Relaxed structures from a DFT study of an adatom of Sb on free-standing monolayer phosphorene

They can include metastable forms and reference structures, such as a clean host or a free molecule. Learned potentials proposed many of the starting structures, and made any amorphous part.

A slab (P144Sb, charge -1), relaxed in HSE06:
145
Lattice="19.7035 0 0 0 27.4992 0 0 0 18" pbc="T T F"
P 1.641 11.864 6.9
P 4.924 11.861 6.899
P 8.209 11.859 6.898
P 11.496 11.858 6.898
P 14.781 11.861 6.899
P 18.063 11.864 6.9
P 0 13.335 6.885
P 3.283 13.334 6.883
P 6.567 13.33 6.881
P 9.852 13.327 6.882
P 13.138 13.33 6.881
P 16.421 13.334 6.883
P 8.211 16.445 6.896
P 11.495 16.446 6.896
P 1.636 16.481 6.916
P 4.92 16.467 6.902
P 14.785 16.468 6.902
P 18.069 16.481 6.916
P 3.282 17.946 6.941
P 6.574 17.924 6.927
P 9.853 17.916 6.919
P 13.132 17.925 6.927
P 16.423 17.947 6.941
P 1.645 7.271 7.017
P 4.933 7.271 7.018
P 8.211 7.269 7.018
P 11.492 7.269 7.019
P 14.771 7.271 7.018
P 18.059 7.271 7.017
P 0 8.738 6.966
P 3.289 8.739 6.968
P 6.573 8.742 6.97
P 9.852 8.739 6.972
P 13.13 8.742 6.97
P 16.415 8.739 6.968
P 0.001 17.959 6.962
P 4.943 20.987 7.012
P 14.765 20.996 7.016
P 8.21 21.052 7.033
P 11.494 21.053 7.033
P 9.851 4.143 7.144
P -0.001 4.184 7.128
P 3.311 4.202 7.112
P 6.576 4.154 7.14
P 13.127 4.152 7.142
P 16.392 4.199 7.115
P 1.607 21.101 7.115
P 18.101 21.104 7.116
P 3.313 22.49 7.12
P 6.552 22.497 7.091
P 9.852 22.52 7.093
P 13.15 22.501 7.093
P 16.396 22.495 7.12
P 1.663 2.734 7.185
P 4.922 2.7 7.198
P 8.209 2.678 7.198
P 11.493 2.678 7.199
P 14.78 2.697 7.201
P 18.041 2.732 7.189
P 8.191 25.64 7.233
P 11.506 25.64 7.233
P 0.004 22.616 7.305
P 4.89 25.627 7.318
P 14.807 25.629 7.312
P 0 27.033 7.311
P 6.534 27.095 7.285
P 9.848 27.097 7.255
P 13.162 27.096 7.282
P 3.237 27.076 7.399
P 16.461 27.078 7.388
P 18.071 25.6 7.54
P 1.627 25.6 7.561
P 0 9.611 9.021
P 3.285 9.612 9.023
P 6.569 9.615 9.024
P 9.852 9.616 9.026
P 13.135 9.615 9.024
P 16.419 9.612 9.023
P 1.642 11.078 8.991
P 4.926 11.08 8.991
P 8.21 11.083 8.991
P 11.494 11.083 8.991
P 14.778 11.08 8.991
P 18.062 11.078 8.991
P 9.853 14.141 8.959
P 0.001 14.157 8.963
P 3.283 14.155 8.96
P 6.566 14.151 8.957
P 13.139 14.151 8.957
P 16.421 14.155 8.96
P 1.643 15.623 8.978
P 4.926 15.62 8.969
P 8.213 15.611 8.965
P 11.492 15.611 8.965
P 14.779 15.62 8.969
P 18.062 15.623 8.978
P 3.287 18.694 9.045
P 6.576 18.675 9.027
P 9.853 18.681 9.017
P 13.13 18.677 9.027
P 16.419 18.695 9.044
P 1.644 6.532 9.123
P 4.934 6.532 9.124
P 8.212 6.523 9.124
P 11.491 6.522 9.124
P 14.769 6.531 9.125
P 18.059 6.532 9.123
P 0.001 18.7 9.072
P 4.939 20.149 9.074
P 8.213 20.145 9.074
P 11.492 20.146 9.074
P 1.65 20.164 9.141
P 14.767 20.15 9.076
P 18.056 20.165 9.141
P 0 0.593 9.248
P 0 5.064 9.176
P 3.29 5.067 9.167
P 6.57 5.057 9.183
P 9.851 5.054 9.183
P 13.133 5.057 9.184
P 16.414 5.067 9.168
P 3.285 23.183 9.217
P 6.559 23.239 9.206
P 13.139 23.243 9.207
P 16.411 23.19 9.222
P 9.85 23.264 9.197
P 9.849 0.436 9.324
P 6.55 0.462 9.343
P 13.148 0.459 9.342
P 8.21 1.913 9.297
P 11.49 1.912 9.298
P 1.678 2.043 9.307
P 4.925 1.956 9.309
P 14.776 1.951 9.311
P 18.021 2.039 9.31
P 4.898 24.669 9.331
P 8.195 24.715 9.264
P 11.503 24.718 9.264
P 14.798 24.677 9.329
P 3.263 0.498 9.429
P 16.437 0.493 9.421
P -0.002 23.242 9.462
P 18.053 24.746 9.608
P 1.63 24.769 9.635
Sb 0.046 26.62 11.119

A slab (P144Sb, charge -2, net moment 1 μB), relaxed in r2SCAN+rVV10:
145
Lattice="19.7268 0 0 0 27.5215 0 0 0 18" pbc="T T F"
P -0.001 8.753 6.949
P 16.432 8.754 6.95
P 1.643 11.875 6.906
P 4.931 11.872 6.904
P 8.219 11.87 6.904
P 11.507 11.869 6.903
P 14.795 11.872 6.904
P 18.083 11.875 6.906
P 0 13.345 6.898
P 3.287 13.344 6.897
P 6.576 13.34 6.894
P 9.863 13.339 6.895
P 13.15 13.34 6.893
P 16.438 13.344 6.896
P 1.638 16.485 6.934
P 4.928 16.473 6.92
P 8.223 16.45 6.914
P 11.504 16.451 6.913
P 14.798 16.473 6.919
P 18.088 16.485 6.934
P 6.584 17.929 6.947
P 9.863 17.924 6.937
P 13.143 17.929 6.946
P 1.647 7.286 6.99
P 4.94 7.288 6.99
P 8.222 7.285 6.99
P 11.504 7.285 6.989
P 14.785 7.288 6.988
P 18.079 7.287 6.989
P 3.293 8.754 6.951
P 6.583 8.759 6.952
P 9.863 8.755 6.954
P 13.143 8.759 6.951
P 0 17.961 6.979
P 3.286 17.95 6.96
P 16.44 17.95 6.958
P 4.95 20.999 7.019
P 14.777 21.003 7.02
P 8.222 21.058 7.038
P 11.504 21.059 7.037
P 1.664 2.738 7.148
P 18.061 2.738 7.148
P -0.001 4.189 7.087
P 3.315 4.207 7.071
P 6.586 4.161 7.097
P 9.863 4.151 7.098
P 13.14 4.16 7.097
P 16.41 4.206 7.07
P 1.613 21.099 7.117
P 18.113 21.1 7.116
P 3.314 22.499 7.119
P 6.564 22.504 7.086
P 9.863 22.53 7.087
P 13.161 22.506 7.086
P 16.414 22.501 7.118
P 4.93 2.706 7.157
P 8.22 2.685 7.153
P 11.505 2.685 7.152
P 14.795 2.705 7.157
P 8.205 25.655 7.197
P 11.518 25.655 7.197
P 6.548 27.112 7.24
P 9.862 27.116 7.209
P 13.175 27.113 7.238
P 0 22.608 7.279
P 4.9 25.647 7.28
P 14.823 25.647 7.277
P -0.001 27.061 7.279
P 3.248 27.1 7.349
P 16.476 27.1 7.344
P 1.631 25.625 7.502
P 18.093 25.625 7.494
P -0.001 9.611 9.031
P 3.29 9.612 9.033
P 6.578 9.614 9.036
P 9.863 9.616 9.038
P 13.148 9.614 9.036
P 16.436 9.612 9.032
P 1.644 11.077 9.012
P 4.933 11.079 9.013
P 8.22 11.083 9.015
P 11.507 11.083 9.015
P 14.793 11.079 9.012
P 18.081 11.077 9.012
P 9.863 14.145 8.999
P -0.001 14.16 8.998
P 3.288 14.159 8.996
P 6.574 14.155 8.994
P 13.152 14.155 8.994
P 16.438 14.158 8.996
P 1.645 15.625 9.014
P 4.933 15.624 9.006
P 8.222 15.614 9.004
P 11.504 15.615 9.004
P 14.793 15.624 9.005
P 18.081 15.625 9.014
P 3.295 5.069 9.145
P 16.43 5.069 9.145
P 1.646 6.533 9.109
P 4.941 6.534 9.111
P 8.223 6.524 9.112
P 11.503 6.524 9.112
P 14.785 6.534 9.11
P 18.079 6.533 9.108
P 0 18.711 9.104
P 3.292 18.706 9.078
P 6.584 18.69 9.064
P 9.863 18.695 9.055
P 13.142 18.691 9.062
P 16.434 18.706 9.077
P 4.945 20.163 9.1
P 8.223 20.161 9.104
P 11.503 20.161 9.103
P 14.781 20.163 9.1
P -0.001 0.602 9.233
P -0.001 5.067 9.154
P 6.579 5.06 9.163
P 9.863 5.056 9.162
P 13.147 5.06 9.162
P 1.651 20.175 9.165
P 18.075 20.175 9.164
P 3.294 23.215 9.225
P 16.429 23.219 9.226
P 6.569 23.272 9.213
P 9.862 23.292 9.203
P 13.154 23.274 9.212
P 9.862 0.438 9.296
P 6.561 0.463 9.315
P 13.163 0.462 9.313
P 8.222 1.914 9.272
P 11.503 1.914 9.271
P 1.685 2.046 9.288
P 4.933 1.955 9.286
P 14.791 1.954 9.286
P 18.039 2.044 9.288
P 4.908 24.707 9.32
P 8.207 24.747 9.256
P 11.516 24.748 9.256
P 14.814 24.71 9.319
P 3.272 0.495 9.397
P 16.452 0.494 9.394
P -0.002 23.259 9.443
P 1.643 24.774 9.588
P 18.077 24.769 9.58
Sb 0.015 26.656 11.107

A slab (P144Sb, net moment 1 μB), relaxed in HSE06:
145
Lattice="19.7035 0 0 0 27.4992 0 0 0 18" pbc="T T F"
P 3.313 4.235 7.033
P 6.599 4.207 7.046
P 1.647 7.3 7.04
P 4.938 7.304 7.034
P 8.221 7.3 7.037
P 11.501 7.292 7.044
P 14.781 7.29 7.05
P 18.063 7.296 7.046
P 0.001 8.766 7.029
P 3.291 8.769 7.026
P 6.581 8.772 7.027
P 9.864 8.767 7.034
P 13.141 8.762 7.036
P 16.42 8.763 7.035
P 1.64 11.874 7.023
P 4.924 11.874 7.024
P 8.208 11.872 7.025
P 11.492 11.871 7.025
P 14.775 11.872 7.024
P 18.059 11.874 7.023
P 3.282 13.343 7.024
P 6.566 13.342 7.025
P 9.849 13.341 7.024
P 13.132 13.341 7.022
P 16.416 13.342 7.021
P 19.701 13.343 7.022
P 8.197 16.446 7.033
P 11.477 16.443 7.028
P 14.765 16.447 7.024
P 1.633 16.455 7.036
P 4.916 16.453 7.037
P 18.054 16.453 7.03
P 6.559 17.92 7.047
P 9.837 17.916 7.036
P 13.119 17.913 7.03
P 16.407 17.918 7.034
P 19.695 17.925 7.05
P 14.743 20.997 7.037
P 4.943 2.749 7.054
P 8.221 2.714 7.078
P 11.505 2.694 7.1
P 14.793 2.692 7.122
P 18.069 2.718 7.127
P 1.676 2.753 7.085
P 0.004 4.193 7.076
P 9.871 4.172 7.07
P 13.15 4.159 7.088
P 16.417 4.181 7.085
P 3.275 17.924 7.051
P 1.62 21.045 7.107
P 4.92 21.008 7.075
P 8.185 21.043 7.077
P 11.465 21.034 7.058
P 18.054 21.018 7.073
P 3.278 22.493 7.13
P 6.539 22.505 7.106
P 9.829 22.51 7.087
P 13.118 22.49 7.066
P 16.392 22.466 7.058
P 8.187 25.625 7.131
P 11.487 25.623 7.119
P 14.781 25.615 7.147
P 6.541 27.092 7.146
P 9.838 27.09 7.123
P 13.139 27.087 7.137
P 19.679 22.513 7.166
P 4.894 25.625 7.187
P 19.695 27.048 7.167
P 3.259 27.098 7.237
P 16.433 27.076 7.184
P 1.632 25.625 7.276
P 18.055 25.595 7.262
P 0.057 0.554 9.146
P 4.942 1.973 9.148
P 0.012 5.035 9.141
P 3.302 5.038 9.114
P 6.581 5.028 9.123
P 9.86 5.019 9.138
P 16.427 5.029 9.15
P 1.656 6.503 9.124
P 4.945 6.504 9.117
P 8.224 6.494 9.12
P 11.502 6.486 9.128
P 14.78 6.492 9.136
P 18.069 6.499 9.131
P 0.001 9.591 9.104
P 3.286 9.59 9.103
P 6.572 9.591 9.105
P 9.856 9.592 9.109
P 13.138 9.592 9.11
P 16.42 9.592 9.108
P 1.643 11.059 9.102
P 4.928 11.058 9.103
P 8.213 11.06 9.105
P 11.496 11.061 9.106
P 14.778 11.061 9.105
P 18.062 11.06 9.103
P 3.277 14.155 9.104
P 6.562 14.154 9.105
P 9.846 14.152 9.104
P 13.129 14.156 9.1
P 16.412 14.158 9.1
P 19.696 14.157 9.102
P 1.635 15.624 9.109
P 4.919 15.623 9.11
P 8.204 15.621 9.108
P 11.485 15.623 9.105
P 14.769 15.626 9.101
P 18.053 15.626 9.105
P 3.271 18.717 9.138
P 6.56 18.716 9.133
P 9.838 18.723 9.119
P 13.115 18.717 9.113
P 16.396 18.715 9.118
P 19.685 18.717 9.138
P 4.916 20.183 9.146
P 8.196 20.191 9.142
P 11.478 20.191 9.127
P 14.755 20.185 9.116
P 18.038 20.181 9.142
P 16.379 23.234 9.147
P 9.843 0.433 9.192
P 13.135 0.422 9.21
P 16.426 0.426 9.249
P 6.553 0.473 9.198
P 8.214 1.917 9.167
P 11.494 1.894 9.186
P 14.779 1.896 9.213
P 1.701 2.033 9.194
P 18.03 1.951 9.235
P 13.143 5.018 9.151
P 1.627 20.184 9.165
P 3.288 23.252 9.228
P 6.548 23.305 9.198
P 9.835 23.31 9.172
P 13.114 23.287 9.156
P 14.77 24.732 9.198
P 4.897 24.765 9.248
P 8.191 24.778 9.198
P 11.485 24.77 9.183
P 3.297 0.499 9.282
P 19.643 23.23 9.284
P 1.569 24.738 9.315
P 18.008 24.728 9.328
Sb 0.598 26.52 10.979

A slab (P144Sb, charge -1), relaxed in HSE06:
145
Lattice="19.7035 0 0 0 27.4992 0 0 0 18" pbc="T T F"
P 3.286 8.755 6.928
P 6.57 8.757 6.93
P 9.847 8.756 6.934
P 13.126 8.759 6.932
P 16.412 8.755 6.93
P 19.701 8.755 6.926
P 1.634 11.879 6.919
P 4.916 11.876 6.917
P 8.201 11.872 6.917
P 11.489 11.875 6.92
P 14.773 11.877 6.921
P 18.055 11.879 6.921
P 3.276 13.348 6.925
P 6.56 13.344 6.924
P 9.844 13.341 6.928
P 13.13 13.346 6.928
P 16.414 13.349 6.93
P 19.696 13.35 6.93
P 0 4.183 7.035
P 3.312 4.194 7.025
P 13.125 4.158 7.045
P 16.391 4.202 7.018
P 1.642 7.286 6.952
P 4.93 7.285 6.954
P 8.208 7.284 6.956
P 11.488 7.285 6.956
P 14.767 7.287 6.955
P 18.056 7.287 6.955
P 8.2 16.443 6.971
P 11.482 16.434 6.973
P 1.624 16.478 6.991
P 4.909 16.464 6.976
P 14.774 16.463 6.981
P 18.058 16.479 6.993
P 3.27 17.941 7.015
P 6.562 17.919 7
P 9.844 17.908 6.994
P 13.117 17.915 7.004
P 16.412 17.942 7.022
P 19.694 17.955 7.039
P 14.742 20.927 7.037
P 1.661 2.729 7.099
P 4.925 2.691 7.108
P 8.213 2.673 7.106
P 11.497 2.676 7.104
P 14.779 2.701 7.103
P 18.038 2.732 7.09
P 6.577 4.147 7.052
P 9.853 4.141 7.052
P 4.923 20.999 7.072
P 8.202 21.031 7.075
P 11.486 21.021 7.075
P 16.367 22.445 7.129
P 6.553 22.487 7.115
P 9.849 22.494 7.109
P 13.15 22.456 7.099
P 1.588 21.095 7.17
P 18.086 21.072 7.159
P 3.29 22.49 7.152
P 8.212 25.621 7.189
P 11.525 25.619 7.19
P 6.555 27.079 7.21
P 9.869 27.079 7.189
P 13.184 27.073 7.227
P 19.676 22.6 7.338
P 4.91 25.612 7.259
P 14.825 25.601 7.293
P 0.001 27.013 7.257
P 3.253 27.061 7.302
P 16.474 27.055 7.358
P 1.643 25.583 7.461
P 18.084 25.586 7.576
P 1.643 6.518 9.047
P 18.057 6.519 9.05
P 3.28 9.59 8.998
P 6.564 9.592 9.001
P 9.846 9.593 9.004
P 13.129 9.593 9.003
P 16.414 9.59 9.001
P 19.699 9.589 8.998
P 1.637 11.057 8.995
P 4.921 11.058 8.994
P 8.204 11.06 8.996
P 11.487 11.061 8.998
P 14.772 11.058 8.998
P 18.057 11.056 8.998
P 3.275 14.14 9.014
P 6.556 14.135 9.011
P 9.84 14.124 9.017
P 13.13 14.135 9.016
P 16.412 14.141 9.019
P 19.696 14.143 9.019
P 1.635 15.609 9.048
P 4.917 15.606 9.037
P 8.202 15.597 9.036
P 11.48 15.595 9.039
P 14.769 15.607 9.043
P 6.57 5.044 9.097
P 9.851 5.041 9.096
P 13.131 5.045 9.095
P -0.002 5.052 9.087
P 3.289 5.055 9.081
P 16.411 5.055 9.078
P 4.933 6.518 9.05
P 8.211 6.509 9.051
P 11.489 6.51 9.05
P 14.767 6.519 9.051
P 18.053 15.61 9.051
P 3.276 18.701 9.114
P 6.565 18.686 9.095
P 9.842 18.684 9.088
P 13.118 18.674 9.1
P 16.406 18.698 9.121
P 19.69 18.706 9.145
P 11.482 20.148 9.131
P 4.927 20.157 9.136
P 8.205 20.153 9.128
P 14.752 20.154 9.121
P 9.863 0.443 9.247
P 0.003 0.61 9.171
P 4.935 1.948 9.22
P 8.221 1.915 9.208
P 11.5 1.92 9.208
P 1.695 2.041 9.224
P 14.779 1.972 9.219
P 18.029 2.057 9.215
P 1.636 20.17 9.201
P 18.042 20.173 9.201
P 3.313 23.22 9.246
P 13.156 23.24 9.201
P 16.427 23.167 9.201
P 6.579 23.268 9.213
P 9.86 23.279 9.197
P 8.216 24.741 9.239
P 11.524 24.72 9.232
P 3.276 0.494 9.328
P 6.565 0.461 9.261
P 13.161 0.472 9.271
P 4.928 24.713 9.301
P 14.825 24.657 9.313
P 16.442 0.515 9.368
P 0.01 23.277 9.482
P 1.687 24.741 9.538
P 18.114 24.85 9.675
Sb 19.532 26.679 11.083

A slab (P144Sb, charge +1), relaxed in rev-vdW-DF2:
145
Lattice="19.8523 0 0 0 27.2467 0 0 0 18" pbc="T T F"
P 14.843 2.739 7.04
P 8.226 2.646 7.135
P 11.538 2.685 7.083
P 18.14 2.737 7.085
P 9.866 4.159 7.11
P 13.167 4.215 7.061
P 16.492 4.246 7.052
P 19.842 4.175 7.133
P 8.241 7.196 7.137
P 11.547 7.213 7.117
P 14.86 7.221 7.114
P 18.182 7.216 7.134
P 3.294 8.693 7.146
P 6.587 8.686 7.143
P 9.889 8.7 7.129
P 13.201 8.712 7.116
P 16.525 8.708 7.116
P 19.844 8.701 7.131
P 1.656 11.744 7.144
P 4.966 11.744 7.145
P 8.271 11.744 7.143
P 11.577 11.744 7.14
P 14.886 11.745 7.139
P 18.197 11.745 7.141
P 0.002 13.237 7.146
P 3.313 13.237 7.145
P 6.621 13.239 7.146
P 9.926 13.238 7.147
P 13.232 13.238 7.149
P 16.542 13.238 7.148
P 1.674 16.27 7.138
P 4.997 16.267 7.138
P 3.338 17.757 7.14
P 6.651 17.765 7.143
P 1.706 20.726 7.076
P 5.032 20.757 7.086
P 8.332 20.814 7.134
P 0.059 22.235 7.104
P 3.355 22.233 7.06
P 6.66 22.287 7.104
P 1.668 25.329 7.13
P 4.967 25.347 7.112
P 8.274 25.359 7.122
P 11.585 25.365 7.138
P 14.894 25.376 7.138
P 18.186 25.4 7.06
P 0.013 26.817 7.056
P 3.304 26.841 7.134
P 6.613 26.852 7.134
P 9.924 26.858 7.117
P 13.231 26.869 7.107
P 16.53 26.888 7.125
P 1.592 2.63 7.218
P 4.919 2.616 7.192
P 3.261 4.102 7.198
P 6.559 4.126 7.156
P 1.641 7.202 7.157
P 4.935 7.189 7.157
P 8.309 16.278 7.151
P 11.611 16.292 7.164
P 14.904 16.285 7.166
P 18.206 16.278 7.152
P 0.016 17.762 7.159
P 9.957 17.782 7.163
P 13.263 17.789 7.181
P 16.557 17.776 7.181
P 11.639 20.847 7.179
P 18.208 20.798 7.156
P 14.938 20.872 7.221
P 9.972 22.327 7.155
P 16.606 22.343 7.237
P 13.279 22.357 7.211
P 19.715 0.477 9.115
P 18.336 24.505 9.125
P 9.921 0.398 9.24
P 13.226 0.45 9.215
P 16.482 0.469 9.24
P 11.554 1.915 9.214
P 14.841 1.979 9.168
P 18.09 2.011 9.221
P 9.896 4.926 9.24
P 13.198 4.941 9.205
P 16.501 4.955 9.198
P 11.543 6.43 9.239
P 14.845 6.443 9.235
P 13.218 9.466 9.248
P 16.53 9.468 9.246
P 1.697 20.022 9.224
P 5 20.035 9.231
P 0.107 22.969 9.237
P 3.357 23.002 9.185
P 6.644 23.067 9.231
P 1.716 24.512 9.25
P 4.972 24.532 9.224
P 8.277 24.584 9.249
P 3.291 0.306 9.286
P 6.61 0.35 9.274
P 4.935 1.83 9.315
P 8.247 1.871 9.262
P 3.272 4.929 9.305
P 6.587 4.918 9.277
P 19.813 4.95 9.255
P 1.625 6.433 9.286
P 4.935 6.415 9.286
P 8.24 6.415 9.263
P 18.159 6.444 9.257
P 3.3 9.476 9.268
P 6.604 9.47 9.268
P 9.91 9.467 9.258
P 19.842 9.473 9.256
P 1.645 10.968 9.269
P 4.956 10.968 9.271
P 8.26 10.963 9.267
P 11.566 10.96 9.263
P 14.875 10.959 9.26
P 18.186 10.963 9.262
P 0.012 14.007 9.272
P 3.323 14.01 9.27
P 6.632 14.009 9.273
P 9.939 14.006 9.277
P 13.242 14.001 9.28
P 16.553 14.002 9.278
P 1.668 15.501 9.265
P 4.98 15.503 9.267
P 8.288 15.503 9.277
P 11.594 15.5 9.285
P 14.898 15.493 9.285
P 18.208 15.496 9.274
P 0.039 18.532 9.283
P 3.353 18.533 9.262
P 6.656 18.546 9.266
P 16.573 18.543 9.311
P 9.958 18.561 9.289
P 13.263 18.561 9.311
P 14.927 20.047 9.33
P 18.237 20.026 9.28
P 8.302 20.051 9.266
P 11.612 20.059 9.302
P 9.951 23.111 9.278
P 13.263 23.152 9.331
P 11.588 24.631 9.282
P 14.907 24.676 9.294
P 1.64 1.821 9.369
P 16.558 23.162 9.385
Sb 19.027 26.119 10.96

A slab (P144Sb, net moment 1 μB), relaxed in rev-vdW-DF2:
145
Lattice="19.8523 0 0 0 27.2467 0 0 0 18" pbc="T T F"
P 13.194 4.186 7.041
P 16.511 4.21 7.039
P 1.65 7.197 7.038
P 4.951 7.19 7.039
P 8.256 7.195 7.027
P 11.563 7.204 7.018
P 14.873 7.205 7.019
P 18.19 7.199 7.033
P 3.304 8.691 7.013
P 6.603 8.688 7.012
P 9.907 8.695 7.006
P 13.218 8.7 7
P 16.535 8.693 7.003
P 19.848 8.69 7.008
P 1.656 11.742 6.99
P 4.963 11.742 6.991
P 8.272 11.74 6.989
P 11.582 11.74 6.988
P 14.89 11.74 6.987
P 18.199 11.743 6.989
P 0.002 13.236 6.99
P 3.311 13.237 6.988
P 6.619 13.235 6.987
P 9.928 13.235 6.987
P 13.237 13.235 6.989
P 16.545 13.236 6.989
P 1.665 16.285 7.009
P 4.982 16.278 7.002
P 8.293 16.281 7.004
P 11.597 16.287 7.009
P 14.898 16.286 7.014
P 18.207 16.288 7.013
P 0.011 17.779 7.041
P 3.327 17.773 7.024
P 6.637 17.773 7.018
P 9.944 17.78 7.023
P 13.25 17.786 7.037
P 16.551 17.781 7.041
P 5.006 20.788 7.046
P 4.933 2.631 7.143
P 8.249 2.636 7.113
P 11.563 2.662 7.086
P 14.865 2.703 7.066
P 18.157 2.699 7.113
P 6.588 4.123 7.092
P 9.895 4.14 7.069
P 3.301 4.152 7.098
P 19.843 4.161 7.087
P 1.687 20.768 7.054
P 8.305 20.838 7.069
P 14.898 20.817 7.099
P 18.213 20.814 7.097
P 11.612 20.853 7.091
P 0.043 22.281 7.126
P 3.336 22.271 7.071
P 6.636 22.314 7.089
P 9.952 22.341 7.113
P 13.27 22.342 7.141
P 8.271 25.366 7.146
P 9.932 26.857 7.145
P 1.638 2.661 7.153
P 16.562 22.309 7.152
P 4.947 25.359 7.169
P 11.599 25.37 7.16
P 14.917 25.376 7.209
P 18.2 25.392 7.213
P 0.002 26.832 7.204
P 3.286 26.849 7.209
P 6.604 26.854 7.161
P 13.255 26.865 7.166
P 1.647 25.346 7.266
P 16.555 26.881 7.26
P 3.305 9.487 9.131
P 6.613 9.486 9.129
P 9.918 9.484 9.126
P 13.227 9.484 9.122
P 16.539 9.483 9.124
P 19.848 9.485 9.128
P 1.65 10.978 9.121
P 4.96 10.979 9.121
P 8.267 10.98 9.119
P 11.574 10.976 9.117
P 14.884 10.974 9.116
P 18.194 10.976 9.119
P 0.007 14 9.121
P 3.317 14.002 9.118
P 6.628 14 9.116
P 9.934 13.996 9.117
P 13.24 13.997 9.119
P 16.55 13.998 9.12
P 1.662 15.492 9.129
P 4.974 15.493 9.124
P 8.284 15.492 9.124
P 11.587 15.49 9.127
P 14.896 15.489 9.131
P 18.205 15.49 9.132
P 19.764 0.539 9.249
P 11.568 1.924 9.228
P 14.86 1.992 9.212
P 3.293 4.968 9.206
P 6.602 4.954 9.197
P 9.91 4.957 9.18
P 13.213 4.968 9.164
P 16.519 4.979 9.165
P 19.833 4.971 9.198
P 8.256 6.447 9.163
P 1.639 6.461 9.178
P 4.954 6.454 9.179
P 11.558 6.457 9.153
P 14.863 6.467 9.156
P 18.18 6.467 9.174
P 0.021 18.509 9.183
P 3.339 18.508 9.162
P 6.645 18.518 9.153
P 9.944 18.529 9.16
P 13.245 18.52 9.177
P 16.562 18.515 9.182
P 1.683 19.996 9.18
P 4.989 20.008 9.169
P 8.291 20.019 9.179
P 11.598 20.021 9.196
P 14.905 20.006 9.21
P 18.219 20.005 9.208
P 3.34 22.99 9.214
P 6.633 23.054 9.23
P 3.288 0.397 9.328
P 6.608 0.396 9.282
P 9.928 0.411 9.26
P 13.244 0.46 9.266
P 1.67 1.947 9.32
P 4.949 1.894 9.287
P 8.262 1.894 9.251
P 18.127 2.059 9.281
P 0.073 22.927 9.292
P 16.535 23.029 9.316
P 9.941 23.082 9.251
P 13.255 23.083 9.284
P 18.289 24.448 9.261
P 4.957 24.519 9.27
P 8.274 24.565 9.261
P 11.596 24.58 9.281
P 14.917 24.578 9.326
P 16.524 0.49 9.364
P 1.678 24.494 9.371
Sb 19.032 26.128 11.013

A slab (P144Sb, charge -1), relaxed in rev-vdW-DF2:
145
Lattice="19.8523 0 0 0 27.2467 0 0 0 18" pbc="T T F"
P 1.659 7.191 6.938
P 4.972 7.191 6.939
P 8.273 7.189 6.94
P 11.579 7.189 6.94
P 14.88 7.191 6.939
P 18.193 7.191 6.938
P 0 8.682 6.889
P 3.315 8.685 6.894
P 6.624 8.689 6.897
P 9.926 8.685 6.9
P 13.228 8.689 6.897
P 16.537 8.685 6.893
P 1.653 11.749 6.86
P 4.96 11.746 6.859
P 8.269 11.745 6.858
P 11.583 11.745 6.858
P 14.892 11.746 6.859
P 18.199 11.749 6.86
P 0 13.245 6.858
P 3.307 13.244 6.857
P 6.615 13.241 6.858
P 9.926 13.238 6.86
P 13.237 13.241 6.858
P 16.545 13.244 6.857
P 1.649 16.317 6.928
P 4.959 16.303 6.915
P 8.274 16.282 6.909
P 11.579 16.282 6.909
P 14.894 16.303 6.915
P 18.203 16.317 6.928
P 6.623 17.786 6.949
P 9.926 17.777 6.942
P 13.229 17.786 6.949
P 0 4.165 7.039
P 3.342 4.181 7.03
P 16.51 4.181 7.03
P 0 17.817 6.977
P 3.308 17.806 6.96
P 16.545 17.806 6.96
P 4.984 20.773 7.043
P 14.869 20.776 7.044
P 4.959 2.646 7.137
P 8.271 2.62 7.137
P 11.581 2.62 7.137
P 14.894 2.645 7.137
P 1.679 2.691 7.11
P 18.174 2.691 7.11
P 6.627 4.123 7.065
P 9.926 4.11 7.069
P 13.225 4.122 7.065
P 8.272 20.845 7.061
P 11.58 20.845 7.061
P 1.628 20.864 7.126
P 18.224 20.864 7.126
P 3.334 22.294 7.132
P 6.602 22.313 7.116
P 9.926 22.338 7.119
P 13.25 22.314 7.117
P 16.519 22.295 7.133
P 8.255 25.374 7.22
P 11.596 25.374 7.219
P 9.925 26.857 7.223
P 0 22.394 7.279
P 4.928 25.364 7.3
P 14.923 25.364 7.299
P 0 26.781 7.268
P 6.585 26.855 7.253
P 13.266 26.855 7.252
P 3.263 26.839 7.359
P 16.589 26.839 7.356
P 1.644 25.334 7.52
P 18.207 25.334 7.517
P 0 9.494 9.002
P 3.309 9.496 9.005
P 6.619 9.5 9.008
P 9.926 9.502 9.01
P 13.233 9.5 9.008
P 16.543 9.496 9.005
P 1.653 10.985 8.991
P 4.962 10.988 8.991
P 8.272 10.993 8.99
P 11.58 10.993 8.99
P 14.89 10.988 8.991
P 18.199 10.985 8.991
P 0 13.995 8.996
P 3.307 13.994 8.993
P 6.615 13.99 8.992
P 9.926 13.977 8.994
P 13.237 13.989 8.992
P 16.546 13.993 8.993
P 1.654 15.485 9.034
P 4.962 15.483 9.023
P 8.275 15.473 9.018
P 11.577 15.473 9.018
P 14.89 15.483 9.023
P 18.198 15.485 9.034
P 0 4.999 9.137
P 3.314 5.005 9.131
P 16.538 5.005 9.131
P 1.655 6.493 9.089
P 4.973 6.493 9.09
P 8.275 6.482 9.09
P 11.577 6.482 9.09
P 14.88 6.493 9.09
P 18.197 6.493 9.089
P 0 18.501 9.138
P 3.31 18.498 9.114
P 6.626 18.482 9.097
P 9.926 18.491 9.089
P 13.227 18.482 9.097
P 16.542 18.498 9.114
P 0 0.615 9.229
P 6.62 4.994 9.152
P 9.926 4.99 9.153
P 13.232 4.994 9.152
P 1.659 19.992 9.213
P 4.975 19.979 9.153
P 8.274 19.979 9.151
P 11.579 19.979 9.151
P 14.878 19.979 9.154
P 18.193 19.992 9.213
P 9.926 0.421 9.332
P 8.272 1.922 9.29
P 11.58 1.921 9.29
P 4.961 1.97 9.302
P 14.891 1.968 9.302
P 1.694 2.075 9.288
P 18.157 2.074 9.288
P 3.322 22.949 9.278
P 6.61 23.023 9.272
P 9.926 23.049 9.264
P 13.241 23.024 9.273
P 16.53 22.951 9.279
P 8.258 24.527 9.314
P 11.593 24.528 9.314
P 6.597 0.448 9.351
P 13.254 0.447 9.351
P 3.28 0.49 9.431
P 16.572 0.489 9.429
P 4.934 24.479 9.378
P 14.916 24.48 9.377
P -0.001 22.97 9.475
P 1.644 24.517 9.635
P 18.206 24.516 9.632
Sb 0.012 26.407 11.143
